Relaxed crystal structures

Ca2AuSi3 (P6/mmm), relaxed in r2SCAN:
{"group": "P6/mmm", "cell": {"a": 8.215, "c": 4.36}, "sites": [["Ca", "1a", 0, 0, 0], ["Ca", "3f", 0.5, 0, 0], ["Au", "2d", "1/3", "2/3", 0.5], ["Si", "6m", 0.1637, 0.3274, 0.5]]}

Ca2AuGe3 (Fmmm), relaxed in r2SCAN:
{"group": "Fmmm", "cell": {"a": 8.481, "b": 14.694, "c": 8.706}, "sites": [["Ca", "8i", 0, 0, 0.2491], ["Ca", "8f", 0.25, 0.25, 0.25], ["Au", "8h", 0, 0.3334, 0], ["Ge", "8h", 0, 0.1649, 0], ["Ge", "16o", 0.248, 0.0823, 0]]}

Ca8Au3Si12 (Amm2), relaxed in r2SCAN:
{"group": "Amm2", "cell": {"a": 8.559, "b": 8.219, "c": 14.235}, "sites": [["Ca", "4c", 0.2456, 0, 0], ["Ca", "4c", 0.2435, 0, 0.5026], ["Ca", "8f", 0.2427, 0.2543, 0.2487], ["Au", "2a", 0, 0, 0.3335], ["Au", "2b", 0.5, 0, 0.8336], ["Au", "2b", 0.5, 0, 0.1674], ["Si", "2a", 0, 0, 0.1609], ["Si", "2a", 0, 0, 0.8324], ["Si", "4d", 0, 0.2519, 0.0839], ["Si", "4d", 0, 0.2418, 0.9201], ["Si", "2b", 0.5, 0, 0.6636], ["Si", "2b", 0.5, 0, 0.3369], ["Si", "4e", 0.5, 0.246, 0.5816], ["Si", "4e", 0.5, 0.245, 0.4186]]}

Ca2AuAs2 (P-6m2), relaxed in r2SCAN:
{"group": "P-6m2", "cell": {"a": 4.274, "c": 7.969}, "sites": [["Ca", "2g", 0, 0, 0.2737], ["Au", "1c", "1/3", "2/3", 0], ["As", "1e", "2/3", "1/3", 0], ["As", "1d", "1/3", "2/3", 0.5]]}

Ca3AuSi4 (P-6), relaxed in r2SCAN:
{"group": "P-6", "cell": {"a": 7.38, "c": 3.84}, "sites": [["Ca", "3k", 0.6877, 0.0026, 0.5], ["Au", "1e", "2/3", "1/3", 0], ["Si", "1c", "1/3", "2/3", 0], ["Si", "3j", 0.3389, 0.9868, 0]]}

Ca8Au3Si12 (Cmmm), relaxed in r2SCAN:
{"group": "Cmmm", "cell": {"a": 8.226, "b": 14.256, "c": 17.089}, "sites": [["Ca", "4k", 0, 0, 0.1194], ["Ca", "4l", 0, 0.5, 0.1159], ["Ca", "8m", 0.25, 0.25, 0.1148], ["Ca", "4k", 0, 0, 0.3728], ["Ca", "4l", 0, 0.5, 0.3722], ["Ca", "8m", 0.25, 0.25, 0.3723], ["Au", "8n", 0, 0.1669, 0.2455], ["Au", "4j", 0, 0.3334, 0.5], ["Si", "4i", 0, 0.1643, 0], ["Si", "8p", 0.247, 0.0814, 0], ["Si", "8n", 0, 0.3365, 0.2459], ["Si", "16r", 0.2453, 0.4186, 0.2454], ["Si", "4j", 0, 0.1634, 0.5], ["Si", "8q", 0.2453, 0.0815, 0.5]]}

Ca8Au3Si12 (P2), relaxed in r2SCAN:
{"group": "P2", "cell": {"a": 5.898, "b": 14.337, "c": 5.875, "beta": 91.23}, "sites": [["Ca", "1a", 0, -0.0026, 0], ["Ca", "1d", 0.5, 0, 0.5], ["Ca", "2e", 0.2535, 0.2467, 0.2529], ["Ca", "1c", 0.5, 0.4989, 0], ["Ca", "1b", 0, 0.5029, 0.5], ["Ca", "2e", 0.2388, 0.7548, 0.7429], ["Au", "1a", 0, 0.5819, 0], ["Au", "1d", 0.5, 0.4189, 0.5], ["Au", "1c", 0.5, 0.0794, 0], ["Si", "1a", 0, 0.4117, 0], ["Si", "1d", 0.5, 0.5901, 0.5], ["Si", "1c", 0.5, 0.9096, 0], ["Si", "1b", 0, 0.0829, 0.5], ["Si", "2e", 0.2633, 0.6701, 0.2414], ["Si", "2e", 0.2626, 0.8338, 0.2517], ["Si", "2e", 0.239, 0.168, 0.7517], ["Si", "2e", 0.2416, 0.3324, 0.7497]]}

Ca6Au2Si9 (Fmm2), relaxed in r2SCAN:
{"group": "Fmm2", "cell": {"a": 25.52, "b": 8.222, "c": 14.232}, "sites": [["Ca", "8d", 0.0861, 0, 0.002], ["Ca", "8d", 0.0852, 0, 0.4989], ["Ca", "16e", 0.0865, 0.2451, 0.2482], ["Ca", "8d", 0.2492, 0, 0.0027], ["Ca", "8b", 0.25, 0.25, 0.2472], ["Au", "4a", 0, 0, 0.3329], ["Au", "4a", 0, 0, 0.6668], ["Au", "8d", 0.1675, 0, 0.8334], ["Si", "4a", 0, 0, 0.163], ["Si", "4a", 0, 0, 0.8363], ["Si", "8c", 0, 0.2458, 0.0811], ["Si", "8c", 0, 0.2447, 0.9179], ["Si", "8d", 0.1676, 0, 0.6607], ["Si", "8d", 0.1684, 0, 0.3313], ["Si", "16e", 0.1668, 0.2514, 0.5831], ["Si", "16e", 0.168, 0.241, 0.4196]]}

Ca6Au2Si9 (Fmmm), relaxed in r2SCAN:
{"group": "Fmmm", "cell": {"a": 8.23, "b": 14.256, "c": 25.493}, "sites": [["Ca", "8i", 0, 0, 0.0802], ["Ca", "8i", 0, 0, 0.4223], ["Ca", "16j", 0.25, 0.25, 0.0771], ["Ca", "8i", 0, 0, 0.2499], ["Ca", "8f", 0.25, 0.25, 0.25], ["Au", "16m", 0, 0.167, 0.1649], ["Si", "8h", 0, 0.1643, 0], ["Si", "16o", 0.2468, 0.0815, 0], ["Si", "16m", 0, 0.3366, 0.1647], ["Si", "32p", 0.2451, 0.4185, 0.1647]]}

Ca6Au2Si9 (Fmm2), relaxed in r2SCAN:
{"group": "Fmm2", "cell": {"a": 25.794, "b": 8.252, "c": 14.057}, "sites": [["Ca", "8d", 0.0805, 0, 0], ["Ca", "8d", 0.0815, 0, 0.4993], ["Ca", "16e", 0.0818, 0.2551, 0.2502], ["Ca", "8d", 0.2501, 0, 0.0006], ["Ca", "8b", 0.25, 0.25, 0.2499], ["Au", "8d", 0.1637, 0, 0.1662], ["Au", "8d", 0.166, 0, 0.8346], ["Si", "4a", 0, 0, 0.838], ["Si", "4a", 0, 0, 0.6609], ["Si", "8c", 0, 0.2446, 0.0844], ["Si", "8c", 0, 0.2591, 0.9126], ["Si", "8d", 0.1647, 0, 0.3366], ["Si", "8d", 0.1656, 0, 0.6635], ["Si", "16e", 0.166, 0.2457, 0.4183], ["Si", "16e", 0.1661, 0.246, 0.5823]]}
